Relaxed crystal structures

CsFe2OCl5 (P4/mmm), relaxed in r2SCAN+U+rVV10:
{"group": "P4/mmm", "cell": {"a": 4.883, "c": 8.776}, "sites": [["Cs", "1d", 0.5, 0.5, 0.5], ["Fe", "2g", 0, 0, 0.2], ["O", "1a", 0, 0, 0], ["Cl", "4i", 0, 0.5, 0.2214], ["Cl", "1b", 0, 0, 0.5]]}

Cs2Fe2OCl6 (P-1), relaxed in r2SCAN+U+rVV10:
{"group": "P-1", "cell": {"a": 6.971, "b": 7.033, "c": 8.504, "alpha": 108.86, "beta": 91.73, "gamma": 118.25}, "sites": [["Cs", "2i", 0.2703, 0.6118, 0.2915], ["Fe", "2i", 0.0679, 0.047, 0.811], ["O", "1a", 0, 0, 0], ["Cl", "2i", 0.2432, 0.4257, 0.8533], ["Cl", "2i", 0.2474, 0.145, 0.3882], ["Cl", "2i", 0.2723, 0.8835, 0.721]]}

Fe2OCl4 (P-1), relaxed in r2SCAN+U+rVV10:
{"group": "P-1", "cell": {"a": 5.774, "b": 5.827, "c": 6.306, "alpha": 119.56, "beta": 97.05, "gamma": 68.97}, "sites": [["O", "1a", 0, 0, 0], ["Fe", "2i", 0.1837, 0.1831, -0.0019], ["Cl", "2i", 0.038, 0.659, 0.2862], ["Cl", "2i", 0.4801, 0.112, 0.2876]]}

FePdOCl3 (P21/m), relaxed in r2SCAN+U+rVV10:
{"group": "P2_1/m", "cell": {"a": 3.752, "b": 3.339, "c": 18.877, "beta": 94.32}, "sites": [["Fe", "2e", 0.2712, 0.25, 0.0487], ["O", "2e", 0.7605, 0.25, 0.0198], ["Cl", "2e", 0.3065, 0.75, 0.139], ["Cl", "2e", 0.8395, 0.25, 0.2769], ["Pd", "2e", 0.0404, 0.75, 0.3546], ["Cl", "2e", 0.2392, 0.25, 0.4324]]}

FePdOCl3 (P21/m), relaxed in HSE06:
{"group": "P2_1/m", "cell": {"a": 3.802, "b": 3.34, "c": 22.239, "beta": 96.8}, "sites": [["Fe", "2e", 0.2778, 0.25, 0.0402], ["O", "2e", 0.7614, 0.25, 0.0164], ["Cl", "2e", 0.3312, 0.75, 0.1172], ["Cl", "2e", 0.9375, 0.25, 0.2788], ["Pd", "2e", 0.0568, 0.75, 0.3495], ["Cl", "2e", 0.1759, 0.25, 0.4202]]}

MgFeOCl3 (P21/m), relaxed in r2SCAN+U+rVV10:
{"group": "P2_1/m", "cell": {"a": 8.746, "b": 3.584, "c": 8.917, "beta": 122.79}, "sites": [["Fe", "2e", 0.1244, 0.75, 0.156], ["O", "2e", 0.1325, 0.25, 0.0631], ["Mg", "2e", 0.3788, 0.25, 0.0799], ["Cl", "2e", 0.4564, 0.75, 0.3035], ["Cl", "2e", 0.1069, 0.75, 0.387], ["Cl", "2e", 0.6951, 0.25, 0.1398]]}

Cs2FeCl4 (I4/mmm), relaxed in r2SCAN+U+rVV10:
{"group": "I4/mmm", "cell": {"a": 5.09, "c": 16.546}, "sites": [["Fe", "2a", 0, 0, 0], ["Cs", "4e", 0, 0, 0.3577], ["Cl", "4c", 0, 0.5, 0], ["Cl", "4e", 0, 0, 0.1479]]}

FePdOCl3 (Pmn21), relaxed in r2SCAN+U+rVV10:
{"group": "Pmn2_1", "cell": {"a": 3.338, "b": 18.749, "c": 3.754}, "sites": [["Fe", "2a", 0, 0.0488, 0.25], ["O", "2a", 0, 0.0199, 0.75], ["Cl", "2a", 0, 0.8605, 0.7491], ["Cl", "2a", 0, 0.2779, 0.7298], ["Pd", "2a", 0, 0.6443, 0.4044], ["Cl", "2a", 0, 0.4333, 0.0797]]}

FePdOCl3 (C2/m), relaxed in r2SCAN+U+rVV10:
{"group": "C2/m", "cell": {"a": 12.093, "b": 3.517, "c": 11.355, "beta": 96.07}, "sites": [["Fe", "4i", 0.1725, 0, 0.4273], ["O", "4i", 0.3282, 0, 0.5135], ["Pd", "4i", 0.0546, 0, 0.1436], ["Cl", "4i", 0.1207, 0, 0.96], ["Cl", "4i", 0.2325, 0, 0.2388], ["Cl", "4i", -0.0135, 0, 0.327]]}
